Relaxed structures: CaRh6Ge3Sb

One point defect at a time was put into CaRh6Ge3Sb: Rh vacancy (11-fold site); B interstitial. The perfect cell has 33 atoms. Its lattice was held, and the atoms relaxed.

A neutral Rh vacancy (11-fold site) in CaRh6Ge3Sb (P-6m2), 33-atom cell, relaxed in r2SCAN:
32
Lattice="7.3086 0 -3.837 -3.6543 -6.3294 -3.837 -3.6543 6.3294 -3.837" pbc="T T T"
Ca 0.015 0.015 -11.483
Rh 1.482 -3.42 -7.691
Sb -3.666 -2.068 -7.687
Ca 0.002 -0.001 -7.674
Rh -3.807 0.548 -7.674
Rh 2.227 2.882 -7.702
Rh -1.383 -3.369 -7.646
Ge -1.517 -5.073 -5.766
Rh -3.649 -3.884 -5.81
Ge 0.023 -2.461 -5.786
Rh 2.177 -1.254 -5.834
Rh -2.11 -1.192 -5.795
Ge 2.173 1.233 -5.759
Ge 5.155 1.244 -5.756
Ge -2.202 1.284 -5.778
Ge 3.672 3.831 -5.752
Rh -1.557 5.119 -5.756
Rh 1.541 5.111 -5.771
Ge 1.441 -5.065 -5.733
Rh 3.632 -3.906 -5.716
Rh -5.135 -1.258 -5.677
Rh 5.193 -1.228 -5.701
Ge -5.166 1.21 -5.725
Rh -0.002 2.44 -5.74
Ge -3.674 3.85 -5.745
Ca -0.005 -0.02 -3.865
Rh 1.276 -3.307 -3.837
Sb -3.425 -2.242 -3.837
Sb 3.612 -2.121 -3.824
Rh -3.606 0.427 -3.82
Rh 3.64 0.486 -3.833
Rh -2.255 2.934 -3.841

A neutral Rh vacancy (11-fold site) in CaRh6Ge3Sb (P-6m2), 33-atom cell, relaxed in PBEsol:
32
Lattice="7.272 0 -3.8198 -3.636 -6.2977 -3.8198 -3.636 6.2977 -3.8198" pbc="T T T"
Ca 0.01 0.008 -11.431
Rh 1.478 -3.401 -7.651
Sb -3.652 -2.057 -7.657
Rh 2.216 2.87 -7.663
Rh -1.377 -3.354 -7.617
Ca 0.009 -0.005 -7.64
Rh -3.78 0.542 -7.639
Rh -3.638 -3.86 -5.792
Ge 0.017 -2.448 -5.755
Rh 2.173 -1.253 -5.814
Rh -2.104 -1.184 -5.778
Ge -2.191 1.278 -5.756
Ge -1.511 -5.035 -5.732
Ge 1.434 -5.04 -5.703
Rh 3.61 -3.884 -5.681
Rh 5.16 -1.217 -5.668
Ge -5.143 1.209 -5.705
Ge 2.164 1.224 -5.734
Ge 5.122 1.241 -5.73
Rh -0.001 2.429 -5.716
Ge -3.667 3.826 -5.728
Ge 3.658 3.811 -5.726
Rh -1.554 5.096 -5.73
Rh 1.532 5.084 -5.744
Rh -5.1 -1.255 -5.645
Rh 1.276 -3.295 -3.82
Sb -3.385 -2.244 -3.82
Sb 3.591 -2.106 -3.802
Ca -0.002 -0.013 -3.849
Rh -3.588 0.42 -3.808
Rh 3.623 0.487 -3.812
Rh -2.247 2.917 -3.827

A neutral B interstitial in CaRh6Ge3Sb (P-6m2), 33-atom cell, relaxed in r2SCAN:
34
Lattice="7.3086 0 -3.837 -3.6543 -6.3294 -3.837 -3.6543 6.3294 -3.837" pbc="T T T"
Rh 1.306 -3.481 -7.674
Sb 3.428 -2.256 -7.674
Ca 0.04 -0.017 -7.674
Rh -3.665 0.49 -7.657
Rh 2.259 2.888 -7.692
Sb -0.002 4.19 -7.665
Rh -3.645 -3.896 -5.772
Rh -5.224 -1.233 -5.782
Rh -2.029 -1.179 -5.775
Ge -5.138 1.238 -5.756
Ge 2.217 1.245 -5.803
Ge 5.178 1.243 -5.764
Ge -2.109 1.272 -5.772
Rh 0.035 2.44 -5.769
Ge 3.635 3.822 -5.778
Rh 1.545 5.096 -5.756
Ge -1.454 -5.055 -5.708
Ge 1.487 -5.116 -5.733
Rh 3.642 -3.93 -5.729
Ge 0.024 -2.49 -5.747
Rh 2.125 -1.232 -5.739
Rh 5.286 -1.191 -5.736
Ge -3.594 3.844 -5.739
Rh -1.51 5.116 -5.742
Rh -3.625 0.387 -3.858
Ca -3.636 -6.31 -3.837
Rh -1.464 -3.356 -3.817
Rh 1.397 -3.385 -3.838
B -1.9 -1.113 -3.837
Ca 0.298 0.157 -3.837
Rh 3.627 0.45 -3.829
Rh -2.219 2.879 -3.836
Rh 2.217 2.893 -3.845
Sb -0.013 4.21 -3.846

A neutral B interstitial in CaRh6Ge3Sb (P-6m2), 33-atom cell, relaxed in PBEsol:
34
Lattice="7.272 0 -3.8198 -3.636 -6.2977 -3.8198 -3.636 6.2977 -3.8198" pbc="T T T"
Rh 2.248 2.873 -7.657
Rh 1.302 -3.462 -7.64
Sb 3.421 -2.239 -7.64
Ca 0.039 -0.018 -7.641
Rh -3.646 0.487 -7.622
Sb -0.004 4.169 -7.628
Rh -5.192 -1.228 -5.758
Rh -2.034 -1.182 -5.759
Ge 2.206 1.237 -5.777
Ge 3.619 3.801 -5.752
Ge 1.479 -5.087 -5.708
Ge -1.448 -5.029 -5.682
Rh -3.627 -3.874 -5.747
Rh 3.625 -3.905 -5.702
Ge 0.021 -2.478 -5.722
Rh 2.117 -1.228 -5.713
Rh 5.244 -1.194 -5.7
Ge -5.111 1.232 -5.73
Ge 5.15 1.234 -5.738
Ge -2.103 1.263 -5.745
Rh 0.034 2.427 -5.743
Ge -3.581 3.822 -5.714
Rh -1.504 5.091 -5.716
Rh 1.534 5.069 -5.73
Ca -3.619 -6.278 -3.819
Rh 1.389 -3.37 -3.821
Rh -1.454 -3.334 -3.799
B -1.872 -1.096 -3.82
Ca 0.303 0.159 -3.82
Rh -3.601 0.385 -3.841
Rh 3.61 0.449 -3.811
Rh -2.211 2.865 -3.819
Rh 2.207 2.879 -3.828
Sb -0.014 4.187 -3.831
